Relaxed structures from a DFT study of interstitial H in amorphous In-Ga oxide (In:Ga = 1:2)

They can include metastable forms and reference structures, such as a clean host or a free molecule. Learned potentials proposed many of the starting structures, and made any amorphous part.

A periodic cell (Ga48HIn24O108, charge +1), relaxed in HSE06:
181
Lattice="13.0972 0 0 0 13.0972 0 0 0 13.0972" pbc="T T T"
O 10.58 9.363 0.031
O 0.754 6.101 0.169
O 3.106 8.975 0.312
Ga 10.232 11.163 0.305
H 1.345 0.237 0.434
O 8.343 10.85 0.45
Ga 12.991 2.033 0.487
O 0.724 10.557 0.616
O 11.221 12.726 0.646
In 4.563 0.236 0.904
Ga 2.737 3.452 0.883
O 3.489 5.467 0.871
Ga 8.404 6.066 0.99
O 5.735 11.57 0.98
O 6.683 5.697 1.117
O 0.792 0.479 1.197
O 12.676 8.194 1.24
O 6.311 1.484 1.312
Ga 11.105 4.234 1.42
O 3.119 1.669 1.495
O 11.567 2.45 1.581
O 9.006 7.785 1.648
O 9.354 4.66 1.798
In 10.063 0.987 1.899
Ga 0.077 6.56 1.942
Ga 7.05 10.864 2.049
In 12.784 11.769 2.011
In 1.792 9.19 2.065
In 10.907 8.677 2.283
O 10.908 10.785 2.284
O 6.762 9.079 2.442
O 3.287 12.29 2.36
O 12.527 4.887 2.463
Ga 3.066 5.805 2.634
O 1.734 7.096 2.596
Ga 2.167 0.602 2.739
O 2.451 4.037 2.682
Ga 6.783 2.067 2.947
O 3.567 9.473 3.166
O 8.571 1.581 3.253
Ga 8.163 8.22 3.349
O 8.242 11.846 3.262
O 6.757 3.816 3.415
O 11.746 7.177 3.443
O 0.621 10.321 3.376
Ga 8.425 4.624 3.463
O 11.019 0.063 3.554
O 4.527 6.343 3.589
Ga 3.946 11.189 3.664
O 0.593 12.91 3.707
O 8.314 6.381 3.813
In 5.167 8.334 3.769
O 5.754 11.191 3.787
Ga 10.028 11.411 3.853
O 9.587 9.336 3.996
O 5.905 0.953 4.154
O 0.335 2.625 4.187
Ga 13.017 4.417 4.199
O 2.706 1.329 4.332
Ga 2.297 3.178 4.377
Ga 6.882 12.422 4.454
Ga 12.389 1.091 4.587
O 9.584 3.878 4.602
In 5.416 4.85 4.825
Ga 1.089 11.387 4.801
Ga 9.194 2.09 4.919
O 4.101 3.296 4.933
O 6.989 8.093 4.876
O 1.584 4.851 4.985
Ga 4.359 1.479 5.134
Ga 11.257 6.818 5.157
O 2.913 11.579 5.182
O 10.967 2.038 5.44
O 11.898 5.095 5.489
O 10.616 11.34 5.649
Ga 7.951 6.614 5.746
O 4.852 9.097 5.796
O 7.129 4.992 5.96
O 9.672 7.177 6.035
O 2.054 7.931 6.069
Ga 10.82 3.759 6.242
O 11.959 8.218 6.174
In 10.002 9.331 6.212
O 7.292 12.582 6.184
O 12.88 0.36 6.296
O 8.012 2.049 6.283
O 4.501 5.921 6.393
O 0.584 10.594 6.376
O 4.585 0.297 6.547
Ga 6.556 9.058 6.515
O 8.069 10.108 6.541
In 2.479 5.883 6.571
Ga 0.51 8.775 6.553
Ga 3.504 8.765 6.939
Ga 11.364 12.482 6.933
Ga 6.485 1.003 6.977
O 5.735 2.692 7.038
Ga 3.374 12.043 6.979
O 2.325 2.338 7.051
Ga 7.553 3.647 7.307
O 9.417 4.387 7.273
O 7.183 7.493 7.349
Ga 1.081 1.122 7.517
Ga 7.463 11.448 7.731
O 10.37 0.692 7.766
O 11.864 3.274 7.839
O 3.403 10.376 7.885
O 1.897 12.619 7.906
In 4.002 2.758 8.175
O 1.427 5.159 8.208
O 6.191 10.132 8.242
In 5.535 6.202 8.256
O 3.579 7.53 8.316
O 10.068 9.134 8.314
O 11.663 5.92 8.406
O 0.632 8.767 8.477
O 11.878 11.569 8.454
O 6.653 13.091 8.542
In 0.738 10.979 8.608
Ga 12.861 4.575 8.699
O 7.171 4.946 8.732
Ga 9.867 5.34 8.721
Ga 11.467 1.733 8.838
O 7.899 2.564 8.941
O 4.167 4.72 8.907
In 8.178 8.282 9.133
O 8.735 11.705 9.099
In 8.713 0.736 9.206
O 0.171 1.408 9.154
In 11.6 7.847 9.169
Ga 4.802 10.519 9.426
O 4.097 12.281 9.577
Ga 2.563 4.891 9.732
O 9.627 6.898 9.69
O 4.824 1.825 9.8
O 6.412 7.423 9.779
In 2.235 8.132 9.787
In 10.461 10.709 9.779
O 2.425 3.129 10.218
Ga 7.737 3.919 10.165
Ga 5.649 0.158 10.252
O 10.381 1.421 10.294
O 9.575 4.434 10.357
O 13.035 4.022 10.494
O 11.879 9.416 10.485
O 1.481 11.133 10.548
O 4.1 9.195 10.597
O 1.94 6.25 10.734
Ga 0.811 2.219 10.787
O 8.653 9.532 10.814
Ga 2.743 12.438 10.819
O 5.912 11.247 10.936
O 7.478 0.403 11.02
O 11.893 6.686 11.208
Ga 5.443 7.904 11.172
Ga 3.776 2.14 11.297
In 7.915 11.445 11.347
O 2.212 0.979 11.416
Ga 10.2 5.818 11.451
O 1.295 8.605 11.619
O 10.082 11.94 11.583
O 4.507 6.478 11.738
O 6.935 3.671 11.792
O 12.478 1.439 11.94
Ga 10.698 0.685 11.968
Ga 12.963 5.188 11.961
O 5.038 0.803 12.055
In 12.364 8.518 12.288
Ga 1.879 10.25 12.309
O 8.886 6.634 12.405
O 3.242 11.575 12.43
O 6.336 8.789 12.511
In 7.216 1.756 12.575
O 4.051 3.38 12.623
In 2.627 6.941 12.685
In 4.874 10.274 12.707
O 11.285 4.8 12.795
In 8.482 8.709 12.778
In 5.399 4.962 12.87
O 9.27 1.348 13.093
O 1.092 3.286 13.055

A periodic cell (Ga48HIn24O108, charge +1), relaxed in r2SCAN:
181
Lattice="13.0972 0 0 0 13.0972 0 0 0 13.0972" pbc="T T T"
O 10.591 9.364 0.071
O 0.742 6.05 0.217
O 0.332 10.659 0.15
Ga 10.249 11.183 0.314
O 8.355 10.854 0.438
Ga 13.074 1.894 0.526
O 2.923 8.814 0.595
O 11.174 12.772 0.629
In 4.595 0.275 0.938
Ga 2.732 3.406 0.86
O 3.478 5.398 0.933
Ga 8.401 6.063 0.98
O 5.777 11.609 0.968
O 6.661 5.767 1.155
O 6.316 1.549 1.273
O 12.828 8.237 1.314
O 0.735 0.501 1.407
Ga 11.08 4.189 1.365
O 3.205 1.689 1.521
O 11.556 2.433 1.506
O 9.047 7.768 1.637
O 9.319 4.62 1.76
In 10.043 1.019 1.894
In 12.854 11.807 1.879
Ga 0.005 6.494 1.957
Ga 7.064 10.843 2.052
In 10.955 8.717 2.272
O 10.969 10.831 2.287
O 3.276 12.249 2.324
In 1.804 8.871 2.396
O 6.795 9.047 2.419
O 12.482 4.815 2.456
Ga 2.118 0.59 2.636
O 2.364 3.917 2.687
Ga 3.036 5.643 2.723
O 1.635 6.851 2.817
Ga 6.774 2.091 2.925
O 8.261 11.839 3.234
O 8.536 1.588 3.255
Ga 8.215 8.211 3.335
O 3.611 9.395 3.27
O 0.698 10.337 3.252
O 6.751 3.832 3.419
O 11.699 7.126 3.385
Ga 8.44 4.617 3.453
O 10.906 0.129 3.609
O 4.503 6.259 3.636
Ga 3.961 11.158 3.621
O 8.373 6.377 3.823
In 5.222 8.242 3.769
O 5.776 11.17 3.753
Ga 10.065 11.47 3.84
O 0.483 12.83 3.82
O 9.625 9.337 3.984
O 5.887 0.919 4.077
O 0.308 2.592 4.242
Ga 13.008 4.385 4.184
O 2.644 1.22 4.296
Ga 2.239 3.076 4.416
Ga 6.904 12.418 4.417
Ga 12.375 1.047 4.605
O 9.602 3.869 4.589
Ga 1.098 11.368 4.753
Ga 9.205 2.074 4.913
O 4.08 3.21 4.887
In 5.419 4.759 4.879
O 7.037 8.097 4.875
Ga 4.321 1.388 5.019
O 1.589 4.799 4.979
Ga 11.223 6.783 5.118
O 2.936 11.526 5.152
O 10.961 2.023 5.476
O 11.914 5.092 5.49
O 10.615 11.367 5.649
Ga 7.972 6.61 5.751
O 4.873 9.059 5.796
O 7.153 4.993 5.972
O 2.085 7.888 6.031
O 9.686 7.169 6.069
O 11.973 8.214 6.057
Ga 10.842 3.746 6.248
In 10.035 9.342 6.196
O 7.29 12.605 6.152
O 8.017 2.061 6.288
O 0.594 10.511 6.285
O 12.853 0.399 6.361
O 4.506 5.85 6.431
O 4.59 0.314 6.511
In 2.477 5.827 6.548
Ga 0.52 8.686 6.521
Ga 6.574 9.066 6.51
O 8.089 10.118 6.548
Ga 6.471 1.042 6.941
Ga 3.51 8.752 6.919
Ga 3.386 12.048 6.914
Ga 11.313 12.548 6.922
O 2.295 2.4 7.004
O 5.751 2.754 7.042
Ga 7.578 3.668 7.327
O 9.444 4.391 7.278
O 7.19 7.503 7.357
Ga 1.064 1.179 7.529
Ga 7.456 11.478 7.705
O 10.35 0.749 7.789
O 11.899 3.283 7.84
O 1.919 12.659 7.814
O 3.348 10.376 7.867
In 3.989 2.787 8.148
O 1.445 5.196 8.236
O 6.161 10.162 8.195
In 5.553 6.211 8.277
O 3.619 7.55 8.326
O 10.117 9.138 8.307
O 11.692 5.956 8.409
O 0.644 8.76 8.444
In 0.741 11.001 8.378
O 11.874 11.596 8.401
O 6.625 0.012 8.508
Ga 12.875 4.592 8.707
O 7.239 5.014 8.739
Ga 9.891 5.375 8.714
Ga 11.489 1.757 8.874
O 7.876 2.608 8.964
O 4.205 4.728 8.982
In 8.198 8.298 9.129
O 8.731 11.73 9.078
In 8.706 0.78 9.191
O 0.193 1.428 9.193
In 11.655 7.878 9.235
Ga 4.775 10.509 9.377
O 4.029 12.235 9.63
O 9.66 6.931 9.712
In 10.479 10.738 9.738
O 4.816 1.811 9.766
Ga 2.575 4.894 9.763
O 6.428 7.438 9.808
In 2.257 8.116 9.786
Ga 5.639 0.159 10.219
O 2.418 3.124 10.193
Ga 7.774 3.982 10.182
O 10.372 1.463 10.31
O 9.615 4.467 10.361
O 1.27 11.362 10.407
O 13.017 4.059 10.508
O 11.964 9.531 10.478
O 4.134 9.221 10.626
O 1.906 6.242 10.768
O 8.684 9.543 10.811
O 5.983 11.279 10.835
Ga 0.811 2.258 10.872
Ga 2.724 12.451 10.908
O 7.469 0.437 10.992
H 0.482 11.415 10.972
O 11.915 6.809 11.245
Ga 5.447 7.896 11.201
Ga 3.778 2.133 11.273
In 7.988 11.492 11.314
O 2.23 0.995 11.43
Ga 10.2 5.897 11.446
O 1.395 8.677 11.589
O 10.114 11.949 11.564
O 6.949 3.729 11.801
O 4.486 6.494 11.788
O 12.492 1.406 11.944
Ga 12.935 5.265 11.935
O 4.994 0.729 12.027
Ga 10.712 0.719 11.982
In 12.448 8.736 12.341
O 8.816 6.638 12.372
O 3.203 11.415 12.409
In 7.24 1.796 12.545
O 6.335 8.809 12.528
O 4.064 3.38 12.587
In 5.038 10.421 12.557
In 2.602 6.867 12.735
Ga 1.962 10.08 12.675
O 11.26 4.893 12.788
In 8.494 8.717 12.787
In 5.405 4.953 12.909
O 1.117 3.197 12.987
O 9.255 1.386 13.072

A periodic cell (Ga48HIn24O108, charge +1), relaxed in HSE06:
181
Lattice="13.0972 0 0 0 13.0972 0 0 0 13.0972" pbc="T T T"
O 10.585 9.377 0.079
O 0.729 6.027 0.204
O 0.336 10.631 0.163
Ga 10.251 11.185 0.324
O 8.361 10.865 0.438
Ga 0.014 1.886 0.535
O 2.839 8.713 0.61
O 11.192 12.755 0.64
In 4.622 0.286 0.927
Ga 2.76 3.387 0.875
O 3.472 5.353 0.913
Ga 8.402 6.076 0.98
O 5.807 11.633 0.97
O 6.676 5.71 1.124
O 6.352 1.569 1.181
O 12.79 8.207 1.295
O 0.747 0.483 1.427
Ga 11.082 4.184 1.366
O 3.24 1.679 1.545
O 11.597 2.44 1.523
O 9.044 7.777 1.637
O 9.323 4.63 1.757
In 10.121 1.016 1.92
Ga 0.005 6.49 1.947
In 12.884 11.777 1.877
Ga 7.066 10.851 2.071
In 10.953 8.718 2.274
O 10.993 10.829 2.309
O 3.309 12.256 2.324
In 1.818 8.841 2.426
O 6.8 9.056 2.431
O 12.457 4.836 2.474
Ga 2.142 0.577 2.639
O 2.394 3.914 2.703
Ga 3.05 5.64 2.7
O 1.634 6.827 2.812
Ga 6.788 2.077 2.87
O 8.558 1.607 3.206
O 3.639 9.384 3.246
O 0.738 10.329 3.246
Ga 8.22 8.218 3.338
O 8.264 11.835 3.257
O 6.741 3.807 3.399
Ga 8.414 4.618 3.434
O 11.719 7.162 3.406
O 10.896 0.13 3.648
O 4.515 6.263 3.61
Ga 3.967 11.146 3.609
O 8.314 6.376 3.799
In 5.238 8.239 3.776
O 5.78 11.175 3.755
O 0.473 12.814 3.839
Ga 10.072 11.456 3.855
O 5.897 0.914 4.024
O 9.627 9.343 3.982
O 0.311 2.59 4.245
Ga 13.005 4.379 4.191
O 2.653 1.224 4.295
Ga 2.248 3.077 4.413
Ga 6.901 12.417 4.427
Ga 12.378 1.049 4.623
O 9.571 3.882 4.581
Ga 1.101 11.356 4.76
Ga 9.198 2.085 4.886
O 4.09 3.203 4.893
In 5.403 4.763 4.857
O 7.046 8.113 4.881
Ga 4.34 1.385 4.996
O 1.578 4.781 4.997
Ga 11.245 6.806 5.127
O 2.942 11.508 5.135
O 10.949 2.055 5.463
O 11.898 5.097 5.479
Ga 7.962 6.612 5.741
O 10.619 11.35 5.666
O 4.881 9.031 5.797
O 7.126 5.002 5.947
O 9.676 7.187 6.023
O 2.061 7.889 6.057
O 11.969 8.216 6.11
O 7.998 2.072 6.249
Ga 10.804 3.772 6.23
In 10.023 9.338 6.207
O 7.284 12.603 6.161
O 0.599 10.529 6.307
O 12.827 0.427 6.382
O 4.483 5.847 6.414
O 4.611 0.295 6.472
In 2.462 5.829 6.543
Ga 6.58 9.069 6.518
Ga 0.512 8.715 6.563
O 8.091 10.126 6.565
Ga 6.478 1.038 6.944
Ga 3.507 8.748 6.91
Ga 3.392 12.044 6.891
Ga 11.319 12.53 6.938
O 2.321 2.388 7.053
O 5.752 2.734 7.064
Ga 7.56 3.673 7.298
O 9.414 4.444 7.256
O 7.191 7.505 7.36
Ga 1.075 1.173 7.531
Ga 7.457 11.482 7.72
O 10.326 0.722 7.789
O 3.37 10.377 7.838
O 1.918 12.652 7.77
O 11.823 3.324 7.862
In 4.011 2.786 8.176
O 1.424 5.188 8.218
O 6.165 10.171 8.19
In 5.526 6.222 8.261
O 3.618 7.558 8.321
O 10.096 9.144 8.318
O 11.695 5.98 8.424
In 0.765 11.03 8.426
O 11.888 11.593 8.424
O 6.643 0.033 8.527
O 0.66 8.801 8.472
Ga 12.859 4.598 8.707
O 7.172 4.989 8.71
Ga 9.911 5.377 8.705
Ga 11.452 1.763 8.841
O 7.916 2.617 8.939
O 4.18 4.735 8.956
In 8.183 8.294 9.145
O 8.721 11.748 9.111
In 8.689 0.784 9.217
O 0.156 1.458 9.158
In 11.626 7.888 9.249
Ga 4.766 10.508 9.357
O 4.041 12.222 9.609
Ga 2.555 4.899 9.736
O 9.643 6.929 9.698
In 10.471 10.743 9.739
O 4.818 1.834 9.82
O 6.415 7.432 9.805
In 2.27 8.133 9.784
Ga 7.763 3.996 10.138
Ga 5.613 0.159 10.226
O 2.397 3.146 10.21
O 10.368 1.444 10.306
O 9.598 4.485 10.345
O 1.359 11.412 10.426
O 13.012 4.071 10.509
O 11.917 9.516 10.49
O 4.145 9.215 10.602
O 1.939 6.261 10.743
Ga 0.778 2.247 10.832
O 8.669 9.557 10.814
O 6.012 11.281 10.821
H 0.583 11.494 10.994
Ga 2.868 12.485 11.032
O 7.4 0.479 11.071
Ga 5.441 7.899 11.202
Ga 3.698 2.12 11.277
O 11.887 6.805 11.252
In 7.995 11.516 11.322
O 2.139 1.001 11.386
Ga 10.177 5.904 11.442
O 1.362 8.668 11.56
O 10.109 11.963 11.572
O 6.987 3.751 11.778
O 4.501 6.495 11.816
O 4.633 0.464 11.946
Ga 12.893 5.267 11.936
Ga 10.754 0.709 11.975
O 12.491 1.432 11.957
In 12.436 8.743 12.343
O 8.82 6.664 12.38
O 6.334 8.822 12.521
In 5.094 10.463 12.541
O 3.211 11.302 12.451
In 7.448 1.909 12.57
O 4.119 3.305 12.612
In 2.589 6.82 12.721
Ga 1.95 10.013 12.678
O 11.233 4.878 12.783
In 8.496 8.736 12.785
In 5.401 4.934 12.893
O 1.149 3.187 13.035
O 9.367 1.428 13.093

A periodic cell (Ga48HIn24O108, charge +1), relaxed in r2SCAN:
181
Lattice="13.0972 0 0 0 13.0972 0 0 0 13.0972" pbc="T T T"
O 9.254 1.281 0.025
O 0.78 6.029 0.168
O 3.153 8.989 0.337
Ga 10.273 11.121 0.302
O 8.384 10.867 0.45
Ga 13.058 1.912 0.565
O 11.469 12.576 0.648
O 0.738 10.53 0.675
In 4.507 0.159 0.824
Ga 2.744 3.419 0.801
O 3.512 5.443 0.871
O 5.772 11.564 0.941
Ga 8.406 6.067 0.976
O 6.671 5.756 1.143
O 12.684 8.158 1.233
O 6.282 1.447 1.308
O 3.189 1.675 1.419
Ga 11.093 4.243 1.365
O 11.534 2.471 1.514
O 0.647 0.553 1.558
O 9.039 7.779 1.641
O 9.33 4.635 1.768
In 10.054 1.057 1.931
Ga 0.088 6.523 1.921
In 1.806 9.16 2.096
Ga 7.043 10.858 2.057
In 12.882 11.765 2.183
In 10.939 8.666 2.304
O 10.908 10.786 2.257
O 12.51 4.867 2.437
O 6.773 9.061 2.412
O 3.255 12.258 2.368
Ga 2.157 0.635 2.607
O 2.378 3.982 2.604
Ga 3.05 5.738 2.64
O 1.746 7.059 2.573
Ga 6.731 2.06 2.934
O 3.573 9.458 3.196
O 8.517 1.573 3.266
Ga 8.177 8.212 3.331
O 8.234 11.839 3.253
O 6.739 3.815 3.402
O 10.974 0.05 3.499
Ga 8.421 4.614 3.451
O 11.775 7.167 3.477
O 0.649 10.23 3.476
O 4.507 6.292 3.6
Ga 3.927 11.187 3.694
O 8.37 6.377 3.814
In 5.166 8.294 3.756
O 5.748 11.181 3.765
Ga 10.024 11.421 3.835
O 9.6 9.334 4.001
O 0.499 12.794 3.975
O 5.869 0.949 4.16
O 0.31 2.634 4.234
Ga 12.992 4.427 4.179
O 2.643 1.288 4.252
Ga 2.241 3.147 4.324
Ga 6.871 12.422 4.434
O 9.584 3.858 4.587
Ga 12.424 1.061 4.652
In 5.408 4.792 4.846
Ga 9.168 2.073 4.924
O 4.042 3.261 4.899
O 1.593 4.885 4.894
O 6.998 8.085 4.855
Ga 1.108 11.318 4.912
Ga 4.277 1.432 5.083
Ga 11.255 6.808 5.183
O 2.943 11.535 5.258
O 10.949 1.995 5.416
O 11.902 5.088 5.5
O 10.638 11.361 5.641
Ga 7.961 6.612 5.737
O 4.859 9.093 5.79
O 7.15 4.985 5.948
O 9.676 7.169 6.078
O 2.076 7.932 6.067
Ga 10.834 3.729 6.223
O 11.966 8.198 6.221
In 10.021 9.343 6.206
O 7.261 12.592 6.166
O 8.02 2.034 6.319
O 12.849 0.433 6.431
O 4.506 5.893 6.396
In 2.474 5.866 6.524
Ga 6.568 9.066 6.49
O 8.075 10.128 6.507
O 0.582 10.56 6.486
O 4.545 0.337 6.564
Ga 0.527 8.736 6.596
Ga 6.436 1.028 6.937
O 2.298 2.34 7.032
O 5.735 2.75 6.997
Ga 3.524 8.764 6.95
Ga 11.357 12.493 6.956
Ga 3.373 12.053 7.058
Ga 7.555 3.66 7.314
O 9.439 4.34 7.277
O 7.185 7.504 7.333
Ga 1.077 1.14 7.606
Ga 7.468 11.461 7.712
O 10.357 0.719 7.764
O 11.937 3.261 7.771
O 3.419 10.359 7.927
O 1.889 12.619 7.984
In 3.988 2.787 8.135
O 1.443 5.179 8.197
In 5.553 6.224 8.255
O 3.619 7.533 8.334
O 10.079 9.169 8.31
O 6.228 10.117 8.251
O 11.659 5.915 8.389
O 6.634 0.006 8.507
O 0.637 8.715 8.518
O 11.864 11.612 8.495
Ga 12.873 4.579 8.677
O 7.244 5.016 8.723
Ga 9.841 5.373 8.693
In 0.707 10.96 8.678
Ga 11.49 1.765 8.802
O 4.217 4.731 8.941
O 7.809 2.597 8.953
In 8.68 0.781 9.116
In 11.63 7.865 9.15
In 8.183 8.333 9.113
O 8.737 11.738 9.084
O 0.162 1.425 9.246
Ga 4.829 10.513 9.431
O 4.11 12.277 9.555
O 4.845 1.834 9.743
Ga 2.592 4.92 9.724
O 9.639 6.936 9.682
O 6.448 7.431 9.788
In 2.269 8.136 9.815
In 10.451 10.731 9.799
Ga 5.662 0.169 10.214
O 10.307 1.619 10.215
O 2.428 3.151 10.168
Ga 7.746 3.963 10.173
O 9.582 4.46 10.343
O 13 4.018 10.484
O 11.934 9.477 10.468
O 4.129 9.203 10.625
O 1.499 11.121 10.605
O 1.907 6.24 10.744
O 8.69 9.58 10.816
Ga 2.752 12.447 10.812
Ga 0.836 2.268 10.877
O 5.933 11.265 10.926
O 7.519 0.442 10.988
Ga 3.791 2.16 11.228
O 11.912 6.733 11.173
Ga 5.467 7.893 11.175
O 2.251 0.999 11.362
Ga 10.196 5.866 11.417
In 7.931 11.491 11.375
O 10.116 12.035 11.614
O 4.496 6.48 11.714
O 1.342 8.609 11.665
Ga 10.558 0.861 11.829
O 6.959 3.71 11.814
Ga 12.959 5.235 11.904
O 5.079 0.826 12.009
O 12.399 1.291 12.027
In 12.4 8.552 12.278
O 8.853 6.634 12.377
Ga 1.912 10.279 12.374
O 3.295 11.616 12.446
O 4.058 3.41 12.542
O 6.366 8.77 12.515
In 7.131 1.757 12.558
In 2.635 6.94 12.705
In 4.892 10.245 12.699
O 11.274 4.861 12.76
In 8.493 8.709 12.773
O 1.098 3.15 12.915
In 5.413 4.98 12.874
H 12.076 12.819 13.013
O 10.598 9.341 13.09

A periodic cell (Ga48HIn24O108, charge +1), relaxed in HSE06:
181
Lattice="13.0972 0 0 0 13.0972 0 0 0 13.0972" pbc="T T T"
O 9.263 1.272 0.033
O 0.797 6.004 0.147
O 3.158 8.966 0.318
Ga 10.269 11.125 0.3
O 8.384 10.876 0.445
Ga 13.054 1.889 0.573
O 0.76 10.494 0.691
O 11.476 12.558 0.656
In 4.543 0.169 0.836
Ga 2.748 3.411 0.793
O 3.516 5.447 0.852
O 5.769 11.556 0.944
Ga 8.41 6.086 0.986
O 6.686 5.726 1.12
O 12.613 8.102 1.189
O 6.299 1.456 1.305
O 3.206 1.671 1.409
Ga 11.091 4.245 1.367
O 11.532 2.474 1.51
O 0.651 0.539 1.577
O 9.035 7.798 1.646
O 9.339 4.66 1.779
In 10.054 1.067 1.936
Ga 0.101 6.518 1.888
In 1.856 9.161 2.09
Ga 7.034 10.862 2.072
In 12.903 11.74 2.175
In 10.937 8.663 2.311
O 10.932 10.778 2.274
O 12.494 4.891 2.443
O 6.773 9.069 2.435
O 3.279 12.269 2.364
O 1.753 7.067 2.536
Ga 2.179 0.638 2.588
O 2.392 3.995 2.589
Ga 3.066 5.751 2.612
Ga 6.734 2.07 2.936
O 3.609 9.459 3.181
O 8.52 1.597 3.259
Ga 8.182 8.224 3.343
O 8.231 11.841 3.26
O 6.732 3.821 3.406
O 10.932 0.069 3.513
Ga 8.411 4.621 3.451
O 11.791 7.204 3.502
O 0.697 10.228 3.454
O 4.506 6.298 3.598
Ga 3.935 11.188 3.686
O 8.336 6.382 3.805
In 5.178 8.288 3.768
O 5.75 11.205 3.761
Ga 10.029 11.43 3.836
O 9.599 9.344 4.003
O 0.447 12.769 3.992
O 5.87 0.959 4.157
O 2.642 1.298 4.234
O 0.306 2.639 4.222
Ga 12.982 4.43 4.18
Ga 2.241 3.155 4.295
Ga 6.872 12.436 4.438
O 9.567 3.87 4.594
Ga 12.421 1.068 4.665
In 5.394 4.796 4.847
Ga 9.17 2.084 4.92
O 4.037 3.263 4.889
O 1.583 4.875 4.893
O 7.001 8.093 4.864
Ga 1.105 11.307 4.904
Ga 4.273 1.438 5.085
Ga 11.265 6.827 5.193
O 2.938 11.533 5.238
O 10.947 2.018 5.418
O 11.89 5.093 5.493
O 10.637 11.357 5.647
Ga 7.954 6.615 5.736
O 4.864 9.073 5.795
O 7.129 4.995 5.945
O 9.668 7.19 6.046
O 2.069 7.916 6.1
Ga 10.819 3.745 6.226
In 10.007 9.349 6.207
O 7.259 12.592 6.17
O 8.012 2.041 6.304
O 11.962 8.191 6.271
O 4.484 5.883 6.398
O 4.547 0.32 6.541
O 12.838 0.455 6.451
In 2.461 5.851 6.515
Ga 6.57 9.065 6.502
O 8.071 10.13 6.518
O 0.592 10.552 6.479
Ga 0.526 8.735 6.618
Ga 6.441 1.022 6.939
O 5.728 2.732 6.997
Ga 3.528 8.757 6.955
Ga 3.369 12.045 7.033
Ga 11.359 12.487 6.962
O 2.324 2.316 7.071
Ga 7.545 3.661 7.304
O 9.425 4.37 7.272
O 7.184 7.502 7.338
Ga 1.086 1.131 7.622
Ga 7.468 11.464 7.718
O 10.361 0.707 7.777
O 11.902 3.28 7.796
O 3.439 10.365 7.909
O 1.887 12.602 7.968
In 4.006 2.784 8.151
O 1.44 5.164 8.188
O 6.226 10.128 8.249
In 5.539 6.223 8.253
O 3.636 7.55 8.348
O 10.06 9.165 8.309
O 11.665 5.919 8.413
O 6.64 0.01 8.512
O 0.651 8.738 8.533
O 11.866 11.594 8.494
Ga 12.873 4.577 8.687
O 7.194 4.987 8.72
Ga 9.859 5.36 8.704
In 0.707 10.966 8.677
Ga 11.49 1.763 8.803
O 7.833 2.592 8.936
O 4.202 4.728 8.924
In 8.685 0.779 9.127
In 11.608 7.869 9.137
In 8.181 8.32 9.12
O 8.74 11.745 9.087
O 0.164 1.448 9.25
Ga 4.83 10.518 9.427
O 4.109 12.272 9.574
Ga 2.587 4.918 9.715
O 9.634 6.929 9.673
O 4.844 1.828 9.756
O 6.444 7.433 9.78
In 2.276 8.149 9.812
In 10.443 10.727 9.792
Ga 5.663 0.162 10.222
O 10.312 1.611 10.218
O 2.433 3.164 10.203
Ga 7.731 3.95 10.158
O 9.56 4.471 10.347
O 13.016 4.028 10.493
O 11.901 9.455 10.458
O 4.138 9.207 10.621
O 1.494 11.118 10.599
O 1.945 6.264 10.721
O 8.679 9.584 10.81
Ga 2.753 12.433 10.825
Ga 0.851 2.271 10.891
O 5.944 11.269 10.926
O 7.522 0.439 10.996
Ga 3.796 2.154 11.24
O 11.892 6.729 11.177
Ga 5.473 7.898 11.172
O 2.26 0.994 11.35
Ga 10.178 5.871 11.421
In 7.935 11.492 11.372
O 10.117 12.035 11.613
O 4.52 6.483 11.726
O 1.325 8.607 11.655
Ga 10.556 0.854 11.83
O 6.955 3.687 11.799
Ga 12.928 5.243 11.904
O 5.085 0.819 12.019
O 12.393 1.27 12.042
In 12.381 8.548 12.26
O 8.864 6.66 12.392
Ga 1.912 10.257 12.369
O 3.289 11.585 12.442
O 6.372 8.784 12.505
In 7.143 1.754 12.558
O 4.073 3.403 12.553
In 2.643 6.93 12.683
In 4.9 10.251 12.69
O 11.261 4.858 12.76
In 8.499 8.728 12.771
O 1.106 3.11 12.926
In 5.418 4.975 12.865
H 12.064 12.818 13.017
O 10.593 9.358 13.076
